Relaxed structures: F-43m ScPtSb(110) on Pm-3m TlCl(110)

2 cells of ScPtSb(110) on 3 of TlCl(110), with [001] along [1-11]; the film is strained by +3.7% and +3.7% in the plane and −2.7% along its normal. The learned potential PET-MAD placed the film on the substrate, for up to three pairs of terminations. DFT then relaxed up to 6 Å on each side of the interface, with the rest of the substrate held and the rest of the film rigid, and the same atoms of each slab alone.

The interface (21 Cl, 20 Pt, 20 Sb, 20 Sc and 21 Tl atoms), relaxed in r2SCAN+rVV10:
102
Lattice="3.7962 5.3686 0 -7.5924 5.3686 0 0 0 53.76" pbc="T T F"
Tl -3.807 5.366 7.411
Tl -0.011 5.367 7.411
Tl 3.785 5.366 7.411
Cl -1.908 2.689 7.479
Cl 1.888 2.689 7.479
Cl -1.908 8.058 7.479
Cl -5.696 5.369 10.039
Cl -1.9 5.369 10.039
Cl 1.896 5.369 10.039
Tl -3.793 2.684 10.094
Tl 0.003 2.684 10.094
Tl -3.793 8.053 10.094
Tl 0 0 12.845
Cl -1.898 2.684 12.845
Cl 1.898 2.684 12.845
Tl -3.796 5.369 12.845
Tl 0 5.369 12.845
Cl -1.898 8.053 12.845
Tl -3.796 2.684 15.53
Tl 0 2.684 15.53
Cl -5.694 5.369 15.53
Cl -1.898 5.369 15.53
Cl 1.898 5.369 15.53
Tl -3.796 8.053 15.53
Tl 0 0 18.214
Cl -1.898 2.684 18.214
Cl 1.898 2.684 18.214
Tl -3.796 5.369 18.214
Tl 0 5.369 18.214
Cl -1.898 8.053 18.214
Tl 0.004 2.913 20.669
Cl -5.662 5.219 20.84
Cl 1.917 5.417 20.821
Tl -3.796 8.002 20.874
Cl -1.852 5.484 20.956
Tl 0.052 7.841 21.331
Tl 0.234 0.676 23.285
Tl -0.758 3.712 23.998
Cl -5.001 9.031 24.006
Tl -3.982 5.571 24.135
Cl 0.591 6.437 24.328
Cl -1.995 8.443 25.074
Sb -6.26 6.713 26.459
Sc -0.547 6.806 26.512
Sc -4.273 9.275 26.463
Sb -2.341 4.163 26.596
Pt 0.477 3.974 26.761
Pt -3.448 6.692 26.841
Pt -3.376 2.691 28.742
Sc -0.513 2.686 28.728
Pt -7.173 5.376 28.713
Sb 1.452 5.476 28.686
Sc -4.366 5.366 28.77
Sb -2.377 8.151 28.783
Sb -2.374 4.109 30.899
Pt 0.452 4.085 30.897
Sc -0.521 6.726 30.901
Sb -6.185 6.793 30.896
Pt -3.357 6.755 30.929
Sc -4.328 9.419 30.904
Pt -3.351 2.735 33.075
Sc -0.519 2.717 33.075
Pt -7.147 5.42 33.075
Sc -4.315 5.402 33.075
Sb 1.418 5.454 33.074
Sb -2.378 8.138 33.074
Sb -2.378 4.112 35.254
Pt 0.445 4.077 35.256
Sc -0.519 6.744 35.255
Sb -6.174 6.796 35.254
Pt -3.351 6.762 35.256
Sc -4.315 9.428 35.255
Pt -3.351 2.735 37.436
Sc -0.519 2.717 37.435
Pt -7.147 5.42 37.436
Sc -4.315 5.402 37.435
Sb 1.418 5.454 37.434
Sb -2.378 8.138 37.434
Sb -2.378 4.112 39.614
Pt 0.445 4.077 39.616
Sc -0.519 6.744 39.615
Sb -6.174 6.796 39.614
Pt -3.351 6.762 39.616
Sc -4.315 9.428 39.615
Pt -3.351 2.735 41.796
Sc -0.519 2.717 41.795
Pt -7.147 5.42 41.796
Sc -4.315 5.402 41.795
Sb 1.418 5.454 41.794
Sb -2.378 8.138 41.794
Sb -2.367 4.13 43.958
Pt 0.427 4.059 43.977
Pt -3.37 6.743 43.977
Sc -0.539 6.716 43.988
Sb -6.163 6.815 43.958
Sc -4.335 9.4 43.988
Pt -3.389 2.683 45.944
Pt -7.185 5.367 45.944
Sc -0.599 2.603 45.997
Sc -4.395 5.287 45.997
Sb 1.392 5.418 46.298
Sb -2.404 8.103 46.298

The strained slab of F-43m ScPtSb(110) alone (20 Pt, 20 Sb and 20 Sc atoms), relaxed in r2SCAN+rVV10:
60
Lattice="3.7962 5.3686 0 -7.5924 5.3686 0 0 0 33.6" pbc="T T F"
Sb -2.428 4.049 6.872
Sb -6.224 6.733 6.872
Sc -0.601 6.633 7.143
Sc -4.397 9.317 7.143
Pt 0.428 4.062 7.242
Pt -3.368 6.747 7.242
Pt -3.395 2.682 9.204
Sc -0.545 2.685 9.156
Pt -7.191 5.366 9.204
Sc -4.341 5.369 9.156
Sb 1.431 5.48 9.205
Sb -2.365 8.164 9.205
Sb -2.384 4.111 11.343
Sb -6.18 6.795 11.343
Pt 0.44 4.077 11.363
Sc -0.538 6.72 11.366
Pt -3.356 6.762 11.363
Sc -4.335 9.405 11.366
Pt -3.354 2.737 13.527
Sc -0.522 2.719 13.526
Pt -7.15 5.421 13.527
Sc -4.318 5.403 13.526
Sb 1.416 5.456 13.525
Sb -2.381 8.14 13.525
Sb -2.381 4.114 15.705
Pt 0.442 4.079 15.707
Sc -0.522 6.745 15.706
Sb -6.177 6.798 15.705
Pt -3.354 6.763 15.707
Sc -4.318 9.43 15.706
Pt -3.354 2.737 17.887
Sc -0.522 2.719 17.886
Pt -7.15 5.421 17.887
Sc -4.318 5.403 17.886
Sb 1.416 5.456 17.885
Sb -2.381 8.14 17.885
Sb -2.381 4.114 20.065
Pt 0.442 4.079 20.067
Sc -0.522 6.745 20.066
Sb -6.177 6.798 20.065
Pt -3.354 6.763 20.067
Sc -4.318 9.43 20.066
Pt -3.354 2.737 22.247
Sc -0.522 2.719 22.246
Pt -7.15 5.421 22.247
Sc -4.318 5.403 22.246
Sb 1.416 5.456 22.245
Sb -2.381 8.14 22.245
Sb -2.37 4.132 24.409
Pt 0.424 4.061 24.428
Pt -3.372 6.745 24.428
Sc -0.542 6.718 24.439
Sb -6.166 6.816 24.409
Sc -4.338 9.402 24.439
Sc -0.602 2.605 26.448
Pt -3.392 2.684 26.395
Sc -4.398 5.289 26.448
Pt -7.188 5.369 26.395
Sb 1.389 5.42 26.749
Sb -2.407 8.104 26.749
